Relaxed crystal structures

Dy4SnTe3 (I4/mmm), relaxed in r2SCAN+rVV10:
{"group": "I4/mmm", "cell": {"a": 6.123, "c": 12.313}, "sites": [["Dy", "4c", 0, 0.5, 0], ["Dy", "4e", 0, 0, 0.2422], ["Sn", "2a", 0, 0, 0], ["Te", "2b", 0, 0, 0.5], ["Te", "4d", 0, 0.5, 0.25]]}

Dy4SnTe3 (R-3m), relaxed in r2SCAN+rVV10:
{"group": "R-3m", "cell": {"a": 4.346, "c": 42.54}, "sites": [["Dy", "6c", 0, 0, 0.3722], ["Dy", "6c", 0, 0, 0.1261], ["Sn", "3a", 0, 0, 0], ["Te", "6c", 0, 0, 0.2495], ["Te", "3b", 0, 0, 0.5]]}

SrLaTe2 (P-3m1), relaxed in r2SCAN+rVV10:
{"group": "P-3m1", "cell": {"a": 4.633, "c": 22.724}, "sites": [["Sr", "1a", 0, 0, 0], ["Sr", "2d", "1/3", "2/3", 0.1709], ["La", "1b", 0, 0, 0.5], ["La", "2d", "1/3", "2/3", 0.6586], ["Te", "2c", 0, 0, 0.2568], ["Te", "2d", "1/3", "2/3", 0.4197], ["Te", "2d", "1/3", "2/3", 0.9142]]}

SrLaTe2 (R-3m), relaxed in r2SCAN+rVV10:
{"group": "R-3m", "cell": {"a": 4.593, "c": 22.996}, "sites": [["Sr", "3a", 0, 0, 0], ["La", "3b", 0, 0, 0.5], ["Te", "6c", 0, 0, 0.2489]]}

SrLaTe2 (R-3m), relaxed in PBEsol:
{"group": "R-3m", "cell": {"a": 4.544, "c": 22.761}, "sites": [["Sr", "3a", 0, 0, 0], ["La", "3b", 0, 0, 0.5], ["Te", "6c", 0, 0, 0.2487]]}
